Relaxed structures: Fm-3m Au(111) on Pnnm OsP2(001)

4 cells of Au(111) on 1 of OsP2(001), with [1-21] along [100]; the film is strained by +1.4% and +1.0% in the plane and −1.7% along its normal. The learned potential PET-MAD placed the film on the substrate, for up to three pairs of terminations. DFT then relaxed up to 6 Å on each side of the interface, with the rest of the substrate held and the rest of the film rigid, and the same atoms of each slab alone.

The interface (20 Au, 16 Os and 32 P atoms), relaxed in r2SCAN+rVV10:
68
Lattice="5.088 0 0 0 5.8946 0 0 0 48" pbc="T T F"
P 3.321 0.791 7.254
Os 2.544 2.951 7.271
P 1.764 5.108 7.251
Os 0.005 0 8.634
P 0.844 2.211 8.568
P 4.247 3.684 8.567
P 3.366 0.753 10.084
Os 2.544 2.948 10.1
P 1.725 5.144 10.084
Os 0.001 0 11.517
P 0.832 2.211 11.534
P 4.258 3.682 11.532
P 3.372 0.748 12.983
Os 2.544 2.947 12.983
P 1.716 5.146 12.983
Os 0 0 14.448
P 0.828 2.199 14.448
P 4.26 3.696 14.448
P 3.372 0.748 15.914
Os 2.544 2.947 15.914
P 1.716 5.146 15.914
Os 0 0 17.38
P 0.828 2.199 17.38
P 4.26 3.696 17.38
P 3.372 0.748 18.845
Os 2.544 2.947 18.845
P 1.716 5.146 18.845
Os 0 0 20.311
P 0.828 2.199 20.311
P 4.26 3.696 20.311
P 3.372 0.748 21.777
Os 2.544 2.947 21.777
P 1.716 5.146 21.777
Os 0 0 23.242
P 0.828 2.199 23.242
P 4.26 3.696 23.242
P 3.371 0.74 24.723
Os 2.543 2.94 24.713
P 1.71 5.142 24.725
P 4.265 3.686 26.15
P 0.817 2.178 26.162
Os 5.08 5.881 26.176
Os 2.538 2.921 27.603
P 3.378 0.72 27.722
P 1.683 5.13 27.722
P 4.266 3.66 28.962
P 0.836 2.174 29.071
Os 5.056 5.838 29.104
Au 1.61 2.703 31.289
Au 4.139 4.25 31.295
Au 1.653 5.667 31.305
Au 4.14 1.265 31.352
Au 3.273 2.72 33.627
Au 0.74 1.216 33.717
Au 0.74 4.157 33.666
Au 3.283 5.647 33.672
Au 2.421 1.21 36
Au 4.965 2.683 36
Au 2.421 4.157 36
Au 4.965 5.631 36
Au 4.12 1.206 38.327
Au 1.575 2.679 38.327
Au 4.12 4.153 38.327
Au 1.575 5.626 38.327
Au 0.73 1.206 40.706
Au 3.274 2.68 40.706
Au 0.73 4.154 40.706
Au 3.274 5.627 40.706

The slab of Pnnm OsP2(001) alone (16 Os and 32 P atoms), relaxed in r2SCAN+rVV10:
48
Lattice="5.088 0 0 0 5.8946 0 0 0 35.84" pbc="T T F"
P 3.321 0.791 7.061
Os 2.544 2.951 7.078
P 1.764 5.108 7.057
Os 0.005 0 8.44
P 0.844 2.211 8.375
P 4.247 3.684 8.373
P 3.366 0.753 9.89
Os 2.544 2.948 9.906
P 1.725 5.144 9.89
Os 0.001 0 11.323
P 0.832 2.211 11.34
P 4.258 3.682 11.339
P 3.372 0.748 12.79
Os 2.544 2.947 12.79
P 1.716 5.146 12.79
Os 0 0 14.255
P 0.828 2.199 14.255
P 4.26 3.696 14.255
P 3.372 0.748 15.721
Os 2.544 2.947 15.721
P 1.716 5.146 15.721
Os 0 0 17.186
P 0.828 2.199 17.186
P 4.26 3.696 17.186
P 3.372 0.748 18.652
Os 2.544 2.947 18.652
P 1.716 5.146 18.652
Os 0 0 20.117
P 0.828 2.199 20.117
P 4.26 3.696 20.117
P 3.372 0.748 21.583
Os 2.544 2.947 21.583
P 1.716 5.146 21.583
Os 0 0 23.049
P 0.828 2.199 23.049
P 4.26 3.696 23.049
P 3.374 0.75 24.516
Os 2.544 2.948 24.525
P 1.715 5.146 24.516
Os 0 0 25.965
P 0.83 2.202 25.986
P 4.258 3.693 25.985
P 3.402 0.752 27.49
Os 2.544 2.948 27.466
P 1.687 5.143 27.49
Os 0 0.001 28.824
P 0.783 2.16 28.884
P 4.305 3.736 28.885

The strained slab of Fm-3m Au(111) alone (20 Au atoms), relaxed in r2SCAN+rVV10:
20
Lattice="5.088 0 0 0 5.8946 0 0 0 23.04" pbc="T T F"
Au 4.029 1.083 6.876
Au 1.485 2.557 6.876
Au 4.029 4.03 6.876
Au 1.485 5.504 6.876
Au 0.645 1.081 9.206
Au 3.189 2.555 9.206
Au 0.645 4.029 9.206
Au 3.189 5.502 9.206
Au 2.327 1.079 11.522
Au 4.871 2.553 11.522
Au 2.327 4.027 11.522
Au 4.871 5.5 11.522
Au 4.026 1.075 13.849
Au 1.482 2.549 13.849
Au 4.026 4.022 13.849
Au 1.482 5.496 13.849
Au 0.636 1.076 16.229
Au 3.18 2.55 16.229
Au 0.636 4.023 16.229
Au 3.18 5.497 16.229
